Relaxed structures: amorphous Si62B23Al15 oxide

A learned potential made each cell by melting and quenching, and DFT then relaxed it at 0 K.

A cell of the glass, with its volume free (Al6B8O65Si22), relaxed in r2SCAN+rVV10:
101
Lattice="11.1636 0 0 0 11.1636 0 0 0 11.1636" pbc="T T T"
B 7.694 5.734 0.079
O 7.14 7.01 0.122
B 1.544 11.033 0.735
B 2.352 4.097 0.792
Si 4.222 0.241 1.109
B 8.618 0.824 1.121
O 7.326 1.246 1.141
Si 3.895 6.275 1.055
O 7.697 4.972 1.175
O 2.541 5.352 1.319
Si 10.712 6.608 1.333
O 0.35 10.83 1.311
O 2.634 0.327 1.368
O 1.439 3.323 1.428
O 3.405 7.752 1.56
O 4.855 1.596 1.655
O 9.34 7.423 1.662
O 5.089 5.553 1.76
O 0.77 7.553 1.819
O 4.971 10.145 1.804
O 10.755 5.177 2.064
O 9.303 0.675 2.296
Si 6.331 1.671 2.382
Al 6.507 4.797 2.438
O 7.408 9.196 2.525
Si 2.143 7.959 2.586
Si 10.558 10.905 2.642
Si 0.53 3.987 2.652
Si 8.788 8.376 2.844
O 6.533 3.115 2.939
Si 6.08 10.003 3
O 2.017 9.475 3.122
O 9.991 9.46 3.081
O 10.891 2.764 3.254
O 6.411 0.381 3.423
O 1.383 4.611 3.887
O 2.442 7.026 3.861
O 0.162 0.236 4.045
O 6.471 5.573 3.999
O 8.523 7.496 4.157
O 5.387 9.218 4.259
Si 2.36 5.625 4.648
Al 1.351 10.123 4.576
O 3.847 4.997 4.668
Al 11.09 2.019 4.784
Si 5.315 5.557 5.061
O 8.848 4.963 5.29
B 4.972 8.431 5.253
Si 8.964 6.575 5.399
O 5.029 7.142 5.489
O 10.536 6.88 5.646
O 1.399 2.235 5.727
O 9.738 2.46 5.773
O 1.262 8.854 5.76
O 2.452 11.049 5.803
O 1.832 5.977 6.162
Si 9.497 3.915 6.381
O 5.718 4.751 6.409
O 4.302 9.159 6.411
Si 0.305 6.09 6.71
O 8.117 7.073 6.694
Al 2.526 9.466 6.679
Si 1.806 1.107 6.761
O 10.919 4.576 6.862
O 0.4 0.41 7.262
O 6.449 8.966 7.336
B 5.236 9.512 7.413
O 8.57 3.971 7.698
Si 7.178 7.569 7.87
Si 5.494 4.996 7.979
O 2.758 1.235 8.07
O 0.08 6.866 8.142
B 10.658 0.082 8.215
O 5.984 6.537 8.244
O 3.942 4.8 8.399
O 2.367 9.711 8.424
O 4.848 10.372 8.398
O 9.607 0.86 8.494
O 6.305 3.941 8.893
O 10.857 10.06 8.932
Al 3.307 0.003 9.16
Si 7.915 3.974 9.159
O 7.937 7.965 9.229
O 7.145 0.465 9.322
O 1.713 5.567 9.535
Si 1.101 9.573 9.493
Si 8.55 1.102 9.703
Si 0.575 6.676 9.67
Si 3.218 5.07 9.805
Al 5.96 10.565 9.847
O 8.418 2.68 9.958
O 8.209 5.296 10.021
O 1.171 8.138 10.131
B 7.151 8.024 10.393
O 1.75 10.743 10.499
O 4.428 0.097 10.609
O 4.037 6.246 10.581
O 6.358 9.105 10.593
O 3.009 3.753 10.781
O 10.733 6.347 10.881
O 9.188 0.496 11.085

A cell of the glass, with its volume free (Al5B9O65Si22), relaxed in r2SCAN+rVV10:
101
Lattice="11.154 0 0 0 11.154 0 0 0 11.154" pbc="T T T"
O 5.095 0.205 0.11
Al 6.663 3.952 0.079
Al 9.387 4.223 0.123
B 6.43 0.406 0.168
B 8.705 8.703 0.315
Si 3.605 0.098 0.65
O 7.903 5.089 0.814
O 2.118 6.079 0.918
O 9.184 9.848 0.883
O 8.813 7.513 0.991
O 5.664 3.197 1.245
O 0.945 9.913 1.219
O 7.121 0.194 1.332
O 3.107 1.445 1.362
O 10.37 3.715 1.375
Si 8.034 6.391 1.841
O 3.49 10.051 1.754
Si 8.484 10.777 2.008
O 1.425 3.295 2.073
O 4.35 6.545 2.205
B 0.06 3.3 2.34
Si 2.732 6.522 2.348
O 6.634 6.934 2.351
Si 2.07 9.521 2.352
B 5.25 3.448 2.494
Si 2.66 2.403 2.569
O 9.382 0.753 2.657
B 5.358 7.316 2.735
O 2.109 7.963 2.662
O 3.981 3.263 2.979
O 8.939 5.911 3.095
O 8.082 9.753 3.232
O 6.192 3.92 3.408
O 5.143 8.355 3.549
O 10.772 2.877 3.558
O 2.283 5.599 3.603
O 1.777 10.155 3.796
O 2.211 1.566 3.893
Al 10.032 1.456 4.085
O 5.769 0.01 4.328
B 8.444 9.554 4.516
Si 9.15 5.494 4.638
Si 1.662 0.298 4.716
Al 5.649 9.456 4.744
Si 6.675 3.687 4.907
B 2.73 5.573 4.892
O 8.183 4.241 5.046
O 10.661 5.089 4.953
O 0.066 0.453 5.053
B 5.621 1.104 5.054
O 6.771 2.044 5.212
O 3.982 6.026 5.218
O 7.389 8.882 5.212
O 9.557 9.859 5.19
O 9.131 1.035 5.612
O 8.832 6.765 5.591
O 4.551 1.57 5.724
O 1.951 5.104 5.898
B 10.037 11.006 5.924
O 2.412 0.15 6.129
O 5.718 4.257 6.053
O 6.271 6.78 6.116
Si 0.425 4.675 6.2
Si 7.634 7.592 6.244
O 5.001 9.373 6.349
Si 5.081 5.719 6.355
Al 7.746 1.342 6.639
O 0.475 3.081 6.584
Si 3.529 1.061 6.883
O 6.809 11.128 7.01
O 10.219 10.779 7.306
O 2.859 2.371 7.54
O 11.025 5.435 7.518
Si 5.527 10.304 7.559
O 7.943 8.089 7.729
Si 1.296 2.576 7.919
O 4.59 5.775 7.872
O 4.342 0.196 7.969
O 7.963 2.271 8.065
O 0.793 1.159 8.45
Si 10.749 0.138 8.75
O 5.959 9.439 8.861
O 1.073 3.679 9.067
Si 0.257 5.097 9.066
Si 7.09 8.314 9.104
Si 5.112 5.919 9.407
O 6.369 6.946 9.517
O 9.604 0.934 9.604
Si 8.203 1.747 9.562
O 1.305 6.199 9.554
O 0.188 10.12 9.72
O 5.677 4.543 9.981
O 10.1 5.035 9.968
O 7.02 0.828 10.158
O 3.874 6.545 10.217
O 8.127 8.785 10.238
O 8.162 3.046 10.616
Si 2.336 6.786 10.617
O 2.031 8.368 10.624
O 2.58 10.918 10.584
Si 1.383 9.834 10.781

A cell of the glass, with its volume free (Al5B7O62Si22), relaxed in r2SCAN+rVV10:
96
Lattice="11.1523 0 0 0 11.1523 0 0 0 11.1523" pbc="T T T"
Al 8.076 6.9 0.064
Si 1.786 4.236 0.195
O 0.993 5.603 0.279
O 9.586 6.122 0.343
B 0.908 0.117 0.505
O 0.361 8.029 0.612
Si 8.092 9.986 0.599
Si 4.688 0.797 0.869
Si 10.983 6.512 0.941
O 1.648 10.261 1.022
O 9.466 10.792 0.965
O 5.886 1.874 1.169
Si 7.065 2.941 1.21
O 3.256 1.389 1.371
O 7.034 6.634 1.406
O 2.97 7.937 1.39
O 0.59 1.178 1.536
Si 1.541 8.721 1.482
O 1.808 3.545 1.655
O 5.041 10.638 1.723
Al 9.915 0.924 1.965
O 8.479 2.258 2.037
O 7.282 9.859 2.015
Si 1.985 2.022 2.097
O 6.665 4.153 2.161
O 4.64 5.918 2.167
Si 6.238 5.726 2.422
B 6.126 10.35 2.533
O 10.968 6.332 2.572
Si 3.592 7.052 2.633
O 1.086 8.573 3.057
B 8.69 2.862 3.314
O 2.336 6.305 3.368
O 10.004 0.71 3.642
O 9.796 3.646 3.582
Si 0.879 7.017 3.578
O 2.101 1.953 3.677
O 4.29 8.048 3.694
O 6.039 10.636 3.855
O 6.509 5.969 4.006
O 7.891 2.812 4.432
O 1.083 10.99 4.813
Si 10.604 10.987 4.841
O 10.026 9.499 4.917
Si 1.989 1.158 5.072
Si 9.054 3.839 5.091
O 0.44 6.901 5.117
O 8.025 7.804 5.055
Si 7.36 6.361 5.32
Al 3.997 8.515 5.29
O 8.593 5.297 5.46
Si 6.213 10.538 5.455
O 3.424 0.751 5.619
Si 8.758 9.006 5.822
O 7.729 10.251 5.918
O 5.224 9.397 6.025
O 5.721 0.783 6.116
O 1.201 2.158 6.093
O 2.536 8.218 6.056
O 10.205 0.626 6.226
O 9.92 3.248 6.296
Si 1.353 7.206 6.443
B 4.433 0.881 6.55
Si 10.86 2.012 6.678
O 6.532 6.353 6.693
O 2.088 5.838 6.922
O 9.344 8.575 7.261
O 0.399 7.768 7.601
B 1.857 4.773 7.711
B 10.639 8.796 7.735
O 4.124 1.055 7.86
O 0.556 4.442 8.04
O 2.871 4.015 8.209
O 7.343 4.012 8.241
Al 6.5 5.572 8.232
O 10.978 1.934 8.341
O 11.009 9.959 8.276
O 6.605 1.03 8.88
O 4.936 5.53 8.945
Al 10.542 0.202 9.13
Si 11.121 3.427 9.144
Si 5.056 1.379 9.154
O 8.882 0.525 9.267
Si 4.022 4.29 9.332
O 4.9 2.947 9.482
B 7.595 0.445 9.63
O 9.675 3.905 9.583
Si 8.101 4.24 9.63
O 7.634 5.867 9.767
O 4.49 0.56 10.44
O 0.954 3.203 10.383
O 0.474 0.349 10.457
O 3.254 4.491 10.757
O 7.207 10.977 10.801
O 7.586 3.381 10.922
O 8.309 8.596 11.016

A cell of the glass, with its volume free (Al5B9O65Si22), relaxed in r2SCAN+rVV10:
101
Lattice="11.27 0 0 0 11.27 0 0 0 11.27" pbc="T T T"
O 5.954 0.574 0.118
Si 9.591 9.89 0.106
Si 0 7.55 0.186
O 9.449 2.455 0.427
O 9.834 8.3 0.374
O 8.142 10.422 0.528
O 6.525 5.581 0.623
O 3.384 8.851 0.573
O 5.906 9.33 0.917
O 10.595 10.715 1.077
O 0.977 1.379 1.449
O 2.599 3.032 1.403
O 0.482 6.838 1.507
Si 4.617 8.672 1.593
Si 9.682 2.992 1.944
O 4.401 4.511 1.89
Si 5.538 5.664 1.914
O 4.839 7.102 1.895
B 2.021 1.943 2.088
O 10.84 4.082 2.138
B 3.095 4.239 2.08
Si 11.076 0.498 2.182
O 8.286 3.662 2.427
Al 0.564 5.449 2.486
O 9.989 1.584 2.716
O 2.211 4.954 2.764
O 4.4 9.415 3.006
O 6.465 5.43 3.213
O 2.512 1.51 3.277
O 0.491 11.099 3.496
Si 7.785 4.61 3.623
O 8.93 5.716 4.027
O 0.212 6.265 4.115
O 2.749 7.749 4.125
Si 1.797 0.404 4.297
Si 3.585 9.096 4.366
O 2.728 10.434 4.677
O 7.497 3.649 4.885
Si 10.17 5.841 5.03
Al 1.664 6.833 5.034
O 1.395 1.237 5.605
O 4.524 8.801 5.66
O 10.628 4.534 5.802
O 2.067 5.326 5.939
O 4.114 4.145 6.077
O 9.943 7.173 6.133
O 0.952 7.929 6.192
O 4.857 1.943 6.447
Si 7.68 3.889 6.474
B 5.065 3.278 6.565
B 11.001 8.096 6.63
B 3.244 4.993 6.665
O 8.116 5.413 6.687
B 4.868 9.372 6.846
B 1.81 1.641 6.858
Al 0.727 4.371 6.851
O 4.956 10.718 6.963
O 8.732 2.783 7.059
O 7.18 0.735 7.198
O 6.216 3.726 7.157
O 1.457 2.883 7.281
O 9.689 0.122 7.362
Si 5.578 0.838 7.423
Al 8.615 6.891 7.383
O 2.529 0.761 7.649
O 10.541 8.933 7.588
Si 8.607 1.283 7.698
O 3.331 5.479 7.906
O 7.698 8.196 7.934
O 5.148 8.564 7.917
O 0.409 5.425 8.189
Si 10.443 10.369 8.39
O 9.483 6.174 8.82
O 0.549 11.019 8.828
O 5.361 1.293 8.945
Si 6.454 8.59 8.877
Si 2.071 0.208 9.119
B 10.92 5.962 9.11
O 8.836 1.475 9.3
B 8.655 5.165 9.37
O 7.337 5.384 9.384
Si 3.235 5.691 9.515
O 2.822 10.065 9.562
O 6.63 10.001 9.656
O 9.267 4.047 9.756
O 2.858 7.263 9.779
O 9.675 10.068 9.768
O 4.756 5.443 9.994
O 6.241 7.559 10.105
O 2.175 1.406 10.177
O 2.381 4.525 10.229
O 11.248 6.385 10.324
Si 5.687 1.862 10.434
Si 8.611 2.664 10.358
Si 6.193 5.976 10.365
O 7.024 2.802 10.52
Si 2.556 8.721 10.464
Al 2.803 2.909 10.77
O 4.493 2.759 10.894
O 0.984 8.706 10.87
Si 6.632 10.395 11.243

A cell of the glass, with its volume free (Al6B8O65Si22), relaxed in r2SCAN+rVV10:
101
Lattice="11.2917 0 0 0 11.2917 0 0 0 11.2917" pbc="T T T"
O 0.564 1.548 0.039
O 1.495 8.383 0.093
O 4.281 1.483 0.157
O 2.481 6.264 0.209
Si 2.895 9.206 0.193
B 1.352 7.051 0.442
B 7.681 5.775 0.47
O 8.972 5.815 0.686
Si 2.738 4.817 0.841
Si 5.715 1.392 0.935
O 10.314 10.922 0.891
O 0.267 6.527 0.981
O 4.329 4.629 1.086
O 6.809 6.605 1.19
O 3.026 9.405 1.83
O 5.628 0.119 1.936
O 5.969 2.695 1.896
Al 10.194 5.992 1.862
Si 5.127 3.966 2.332
O 2.039 4.669 2.31
B 6.166 6.397 2.334
Si 9.772 11.279 2.336
O 8.26 0.352 2.396
O 10.254 4.297 2.482
O 1.164 11.214 2.545
B 0.873 1.206 2.787
O 10.692 1.467 2.821
O 6.072 5.143 2.945
Si 1.895 9.784 2.905
O 9.772 7.317 3.001
O 5.592 7.458 2.99
O 1.709 2.187 3.079
O 0.769 8.632 3.092
Al 6.811 11.086 3.117
Si 10.028 3.052 3.397
Si 2.454 3.602 3.443
O 10.008 10.115 3.431
O 4.056 3.448 3.457
O 8.479 2.579 3.635
Si 10.526 8.564 3.604
O 6.892 9.583 3.99
Si 5.993 8.299 4.282
O 2.47 9.988 4.376
O 6.809 1.045 4.58
B 7.801 2.053 4.661
O 10.778 3.204 4.814
O 1.952 4.086 4.878
O 4.419 0.095 5.146
O 11.216 5.854 5.057
O 4.679 8.705 5.099
O 6.809 7.176 5.275
O 10.364 8.57 5.315
Si 0.461 4.396 5.415
Si 3.687 9.945 5.401
B 6.822 5.953 5.656
Si 5.649 0.798 5.902
O 8.112 2.494 5.945
O 6.883 4.774 6.046
O 9.093 0.11 6.336
Al 11.1 7.097 6.263
Al 9.928 9.913 6.393
O 5.466 2.258 6.464
O 1.377 7.652 6.669
O 3.099 9.719 6.871
O 0.522 4.231 7.016
O 6.164 10.988 6.959
Si 8.91 1.536 7.081
Al 6.684 3.25 7.201
O 9.897 6.722 7.435
O 10.325 2.141 7.49
Si 2.328 8.48 7.634
O 10.724 9.676 7.821
Si 10.828 3.575 8.104
B 9.131 5.843 8.109
O 7.767 1.917 8.199
O 9.528 4.514 8.337
O 3.404 7.539 8.379
O 6.151 4.153 8.534
O 7.873 6.193 8.528
Si 5.946 10.543 8.543
O 5.545 8.988 8.593
O 1.522 9.234 8.812
B 0.326 9.867 8.833
O 4.725 0.17 9.138
Si 6.652 5.429 9.338
O 7.342 10.776 9.267
O 0.396 3.306 9.411
Si 4.652 7.871 9.362
O 2.508 1.628 9.543
O 5.491 6.531 9.532
Al 7.833 1.049 9.833
O 0.083 10.698 9.857
Si 3.621 0.649 10.227
O 9.5 1.214 10.186
Si 1.432 2.532 10.36
Si 10.726 0.465 10.844
O 7.142 4.969 10.795
O 4.157 8.452 10.802
O 2.825 10.682 10.854
O 6.858 1.464 11.138
O 2.195 3.629 11.22
